Relaxed structures: Cmcm CaAg(010) on I4/mcm KN3(100)

7 cells of CaAg(010) on 3 of KN3(100), with [10-1] along [010]; the film is strained by −0.9% and −3.2% in the plane and +2.1% along its normal. The learned potential PET-MAD placed the film on the substrate, for up to three pairs of terminations. DFT then relaxed up to 6 Å on each side of the interface, with the rest of the substrate held and the rest of the film rigid, and the same atoms of each slab alone.

The interface (42 Ag, 42 Ca, 36 K and 108 N atoms), relaxed in r2SCAN+rVV10:
228
Lattice="6.0584 0 0 0 20.7219 0 0 0 48" pbc="T T F"
N 5.067 3.446 7.118
N 0.988 6.896 7.116
N 5.067 10.354 7.118
N 0.988 13.803 7.116
N 5.067 17.261 7.118
N 0.988 20.71 7.116
N 5.993 3.447 7.827
N 0.066 6.902 7.829
N 5.993 10.355 7.827
N 0.066 13.809 7.829
N 5.993 17.262 7.827
N 0.066 20.716 7.829
K 3.026 1.721 7.909
K 3.034 5.177 7.911
K 3.026 8.628 7.909
K 3.034 12.084 7.911
K 3.026 15.535 7.909
K 3.034 18.991 7.911
N 5.19 0.001 8.558
N 0.872 3.45 8.551
N 5.19 6.909 8.558
N 0.872 10.357 8.551
N 5.19 13.816 8.558
N 0.872 17.265 8.551
N 3.859 3.45 10.063
N 2.199 6.902 10.063
N 3.859 10.357 10.063
N 2.199 13.81 10.063
N 3.859 17.264 10.063
N 2.199 20.717 10.063
K 0 1.726 10.819
K 6.057 5.18 10.818
K 0 8.633 10.819
K 6.057 12.087 10.818
K 0 15.54 10.819
K 6.057 18.994 10.818
N 3.041 -0.002 10.883
N 3.019 3.453 10.884
N 3.041 6.906 10.883
N 3.019 10.36 10.884
N 3.041 13.813 10.883
N 3.019 17.267 10.884
N 3.884 0.002 11.699
N 2.177 3.456 11.702
N 3.884 6.91 11.699
N 2.177 10.364 11.702
N 3.884 13.817 11.699
N 2.177 17.271 11.702
N 0.836 0 13.061
N 5.223 3.454 13.061
N 0.836 6.907 13.061
N 5.223 10.361 13.061
N 0.836 13.815 13.061
N 5.223 17.268 13.061
N 0 0 13.896
K 3.029 1.727 13.896
N 0 3.454 13.896
K 3.029 5.181 13.896
N 0 6.907 13.896
K 3.029 8.634 13.896
N 0 10.361 13.896
K 3.029 12.088 13.896
N 0 13.815 13.896
K 3.029 15.541 13.896
N 0 17.268 13.896
K 3.029 18.995 13.896
N 5.223 0 14.732
N 0.836 3.454 14.732
N 5.223 6.907 14.732
N 0.836 10.361 14.732
N 5.223 13.815 14.732
N 0.836 17.268 14.732
N 2.193 0 16.09
N 3.865 3.454 16.09
N 2.193 6.907 16.09
N 3.865 10.361 16.09
N 2.193 13.815 16.09
N 3.865 17.268 16.09
N 3.029 0 16.926
K 0 1.727 16.926
N 3.029 3.454 16.926
K 0 5.181 16.926
N 3.029 6.907 16.926
K 0 8.634 16.926
N 3.029 10.361 16.926
K 0 12.088 16.926
N 3.029 13.815 16.926
K 0 15.541 16.926
N 3.029 17.268 16.926
K 0 18.995 16.926
N 3.865 0 17.761
N 2.193 3.454 17.761
N 3.865 6.907 17.761
N 2.193 10.361 17.761
N 3.865 13.815 17.761
N 2.193 17.268 17.761
N 5.247 3.46 19.127
N 0.849 6.901 19.127
N 5.199 10.367 19.125
N 0.809 13.812 19.125
N 5.19 17.275 19.192
N 0.869 20.713 19.185
N 0.037 3.466 19.941
N 6.018 13.806 19.939
K 3.094 1.721 19.989
K 3.047 5.188 19.985
N 0.01 6.894 19.952
K 3.024 8.633 19.98
N 6.037 10.372 19.951
K 3.003 12.078 19.984
K 2.964 15.549 19.997
N 6.015 17.296 20.032
N 0.046 20.694 20.026
K 3.032 18.994 20.092
N 0.883 3.473 20.757
N 5.231 6.888 20.777
N 0.815 10.377 20.777
N 5.17 13.799 20.753
N 0.78 17.316 20.873
N 5.282 20.676 20.868
N 3.97 3.419 22.159
N 2.211 6.928 22.218
N 3.814 10.339 22.239
N 2.079 13.836 22.15
N 2.382 0.039 22.405
N 3.675 17.233 22.451
K 0.202 1.796 22.91
N 3.102 3.559 22.942
K 6.05 8.634 22.893
N 2.947 13.706 22.934
K 5.87 15.472 22.915
N 3.084 6.976 23.004
N 2.938 10.305 23.024
K 6.043 5.226 23.111
K 6.046 12.047 23.074
N 3.224 0.054 23.227
K 0.025 19.021 23.18
N 2.815 17.22 23.256
N 2.24 3.688 23.727
N 3.812 13.583 23.717
N 3.951 7.022 23.793
N 2.07 10.272 23.812
N 4.037 0.059 24.086
N 1.993 17.219 24.106
Ca 3.144 18.965 26.012
Ca 3.901 13.294 26.149
Ca 2.125 3.973 26.162
Ca 4.431 7.256 26.19
Ca 1.523 10.08 26.21
Ca 5.073 1.261 26.285
Ca 0.803 16.2 26.33
Ag 2.039 0.928 26.941
Ag 5.188 4.324 26.871
Ag 1.393 6.945 26.874
Ag 4.557 10.335 26.901
Ag 0.851 13.068 26.887
Ag 3.808 16.219 27.035
Ag 0.121 19.192 26.982
Ag 0.695 2.742 28.647
Ag 3.313 5.648 28.597
Ag 6.023 8.648 28.618
Ag 2.691 11.697 28.607
Ag 5.306 14.563 28.685
Ag 2.002 17.772 28.682
Ag 4.049 20.344 28.658
Ca 3.757 2.685 29.429
Ca 2.993 8.668 29.428
Ca 2.238 14.671 29.441
Ca 0.312 5.685 29.482
Ca 5.7 11.627 29.474
Ca 4.958 17.551 29.484
Ca 1.1 20.562 29.566
Ca 0.842 2.756 31.931
Ca 3.438 5.716 31.931
Ca 6.035 8.677 31.931
Ca 2.573 11.637 31.931
Ca 5.169 14.597 31.931
Ca 1.707 17.557 31.931
Ca 4.304 20.518 31.931
Ag 3.872 2.757 32.73
Ag 0.41 5.718 32.73
Ag 3.006 8.678 32.73
Ag 5.603 11.638 32.73
Ag 2.141 14.598 32.73
Ag 4.737 17.559 32.73
Ag 1.275 20.519 32.73
Ag 5.601 1.277 34.425
Ag 2.139 4.237 34.425
Ag 4.736 7.197 34.425
Ag 1.274 10.158 34.425
Ag 3.87 13.118 34.425
Ag 0.408 16.078 34.425
Ag 3.005 19.038 34.425
Ca 2.57 1.276 35.224
Ca 5.167 4.236 35.224
Ca 1.705 7.196 35.224
Ca 4.301 10.157 35.224
Ca 0.839 13.117 35.224
Ca 3.436 16.077 35.224
Ca 6.032 19.038 35.224
Ca 5.601 1.272 37.65
Ca 2.139 4.233 37.65
Ca 4.736 7.193 37.65
Ca 1.274 10.153 37.65
Ca 3.87 13.114 37.65
Ca 0.408 16.074 37.65
Ca 3.004 19.034 37.65
Ag 2.576 1.275 38.437
Ag 5.172 4.235 38.437
Ag 1.71 7.196 38.437
Ag 4.307 10.156 38.437
Ag 0.845 13.116 38.437
Ag 3.441 16.076 38.437
Ag 6.037 19.037 38.437
Ag 0.843 2.752 40.1
Ag 3.439 5.713 40.1
Ag 6.036 8.673 40.1
Ag 2.574 11.633 40.1
Ag 5.17 14.593 40.1
Ag 1.708 17.554 40.1
Ag 4.305 20.514 40.1
Ca 3.871 2.752 40.912
Ca 0.409 5.712 40.912
Ca 3.005 8.672 40.912
Ca 5.602 11.633 40.912
Ca 2.14 14.593 40.912
Ca 4.736 17.553 40.912
Ca 1.274 20.513 40.912

The strained slab of Cmcm CaAg(010) alone (42 Ag and 42 Ca atoms), relaxed in r2SCAN+rVV10:
84
Lattice="6.0584 0 0 0 20.7219 0 0 0 28" pbc="T T F"
Ca 5.599 1.285 6.665
Ca 2.138 4.246 6.665
Ca 4.734 7.206 6.665
Ca 1.272 10.166 6.665
Ca 3.868 13.127 6.665
Ca 0.406 16.087 6.665
Ca 3.003 19.047 6.665
Ag 2.571 1.286 7.477
Ag 5.168 4.247 7.477
Ag 1.706 7.207 7.477
Ag 4.302 10.167 7.477
Ag 0.84 13.127 7.477
Ag 3.437 16.088 7.477
Ag 6.033 19.048 7.477
Ag 0.841 2.767 9.14
Ag 3.438 5.728 9.14
Ag 6.034 8.688 9.14
Ag 2.572 11.648 9.14
Ag 5.169 14.608 9.14
Ag 1.707 17.569 9.14
Ag 4.303 20.529 9.14
Ca 3.868 2.766 9.927
Ca 0.406 5.726 9.927
Ca 3.003 8.686 9.927
Ca 5.599 11.647 9.927
Ca 2.137 14.607 9.927
Ca 4.734 17.567 9.927
Ca 1.272 20.527 9.927
Ca 0.837 2.768 12.354
Ca 3.434 5.729 12.354
Ca 6.03 8.689 12.354
Ca 2.568 11.649 12.354
Ca 5.165 14.61 12.354
Ca 1.703 17.57 12.354
Ca 4.299 20.53 12.354
Ag 3.868 2.77 13.153
Ag 0.406 5.73 13.153
Ag 3.002 8.69 13.153
Ag 5.599 11.651 13.153
Ag 2.137 14.611 13.153
Ag 4.733 17.571 13.153
Ag 1.271 20.531 13.153
Ag 5.597 1.289 14.848
Ag 2.135 4.249 14.848
Ag 4.731 7.21 14.848
Ag 1.27 10.17 14.848
Ag 3.866 13.13 14.848
Ag 0.404 16.09 14.848
Ag 3 19.051 14.848
Ca 2.566 1.288 15.647
Ca 5.163 4.249 15.647
Ca 1.701 7.209 15.647
Ca 4.297 10.169 15.647
Ca 0.835 13.129 15.647
Ca 3.432 16.09 15.647
Ca 6.028 19.05 15.647
Ca 5.597 1.285 18.073
Ca 2.135 4.245 18.073
Ca 4.731 7.205 18.073
Ca 1.269 10.166 18.073
Ca 3.866 13.126 18.073
Ca 0.404 16.086 18.073
Ca 3 19.047 18.073
Ag 2.571 1.287 18.86
Ag 5.168 4.247 18.86
Ag 1.706 7.208 18.86
Ag 4.302 10.168 18.86
Ag 0.84 13.128 18.86
Ag 3.437 16.089 18.86
Ag 6.033 19.049 18.86
Ag 0.838 2.765 20.523
Ag 3.435 5.725 20.523
Ag 6.031 8.685 20.523
Ag 2.57 11.645 20.523
Ag 5.166 14.606 20.523
Ag 1.704 17.566 20.523
Ag 4.3 20.526 20.523
Ca 3.867 2.764 21.335
Ca 0.405 5.724 21.335
Ca 3.001 8.685 21.335
Ca 5.598 11.645 21.335
Ca 2.136 14.605 21.335
Ca 4.732 17.566 21.335
Ca 1.27 20.526 21.335
